Relaxed structures from a DFT study of these cases:
- bulk tetragonal (P4mm) PbTiO3; stress-free
- bulk fcc Pt; stress-free
- a shorted capacitor of tetragonal (P4mm) PbTiO3 (001) between Pt(001) electrodes; 17 cation planes thick, ending in TiO2, fcc Pt strained to fit the film, abrupt single-domain model

They can include metastable forms, forms that only their symmetry keeps from distorting, and reference structures, such as a clean host or a free molecule. Many lattices were held, and may come from another functional. Learned potentials proposed many of the starting structures, and made any amorphous part.

A periodic stack of film and electrode (26 O, 8 Pb, 10 Pt, 1 Sn and 8 Ti atoms), relaxed in r2SCAN+rVV10 with its third lattice vector free:
53
Lattice="3.8785 0 0 0 3.8785 0 0 0 47.2551" pbc="T T T"
O 1.939 0 1.506
O 0 1.939 1.506
Ti 1.939 1.939 1.902
O 1.939 1.939 3.644
Pb 0 0 4.217
O 1.939 0 5.76
O 0 1.939 5.76
Ti 1.939 1.939 6.153
O 1.939 1.939 7.896
Pb 0 0 8.475
O 1.939 0 10.022
O 0 1.939 10.022
Ti 1.939 1.939 10.417
O 1.939 1.939 12.16
Pb 0 0 12.745
O 1.939 0 14.295
O 0 1.939 14.295
Ti 1.939 1.939 14.693
O 1.939 1.939 16.437
Pb 0 0 17.023
O 1.939 0 18.573
O 0 1.939 18.573
Ti 1.939 1.939 18.97
O 1.939 1.939 20.714
Pb 0 0 21.297
O 1.939 0 22.845
O 0 1.939 22.845
Ti 1.939 1.939 23.242
O 1.939 1.939 24.985
Pb 0 0 25.582
O 1.939 0 27.13
O 0 1.939 27.13
Ti 1.939 1.939 27.533
O 1.939 1.939 29.272
Pb 0 0 29.899
O 1.939 0 31.458
O 0 1.939 31.458
Sn 1.939 1.939 32.247
Pt 1.939 0 34.439
Pt 0 1.939 34.439
Pt 1.939 1.939 36.443
Pt 0 0 36.467
Pt 1.939 0 38.466
Pt 0 1.939 38.466
Pt 0 0 40.475
Pt 1.939 1.939 40.476
Pt 1.939 0 42.523
Pt 0 1.939 42.523
O 1.939 0 44.568
O 0 1.939 44.568
Ti 1.939 1.939 44.913
O 1.939 1.939 46.656
Pb 0 0 47.215

A periodic stack of film and electrode (26 O, 8 Pb, 10 Pt, 1 Sn and 8 Ti atoms), relaxed in r2SCAN+rVV10 with its third lattice vector free:
53
Lattice="3.8785 0 0 0 3.8785 0 0 0 46.403" pbc="T T T"
Pb 0 0 0.02
O 1.939 0 1.608
O 0 1.939 1.608
Ti 1.939 1.939 1.932
O 1.939 1.939 3.703
Pb 0 0 4.169
O 1.939 0 5.769
O 0 1.939 5.769
Ti 1.939 1.939 6.105
O 1.939 1.939 7.875
Pb 0 0 8.34
O 1.939 0 9.942
O 0 1.939 9.942
Ti 1.939 1.939 10.279
O 1.939 1.939 12.049
Pb 0 0 12.514
O 1.939 0 14.117
O 0 1.939 14.117
Ti 1.939 1.939 14.454
O 1.939 1.939 16.224
Pb 0 0 16.689
O 1.939 0 18.291
O 0 1.939 18.291
Ti 1.939 1.939 18.628
O 1.939 1.939 20.399
Pb 0 0 20.867
O 1.939 0 22.472
O 0 1.939 22.472
Ti 1.939 1.939 22.811
O 1.939 1.939 24.581
Pb 0 0 25.045
O 1.939 0 26.648
O 0 1.939 26.648
Ti 1.939 1.939 26.99
O 1.939 1.939 28.762
Pb 0 0 29.191
O 1.939 0 30.735
O 0 1.939 30.735
Ti 1.939 1.939 31.158
Pt 1.939 0 33.228
Pt 0 1.939 33.228
Pt 0 0 35.277
Pt 1.939 1.939 35.257
Pt 1.939 0 37.279
Pt 0 1.939 37.279
Pt 0 0 39.283
Pt 1.939 1.939 39.286
Pt 1.939 0 41.322
Pt 0 1.939 41.322
O 1.939 0 43.451
O 0 1.939 43.451
Sn 1.939 1.939 43.984
O 1.939 1.939 45.947
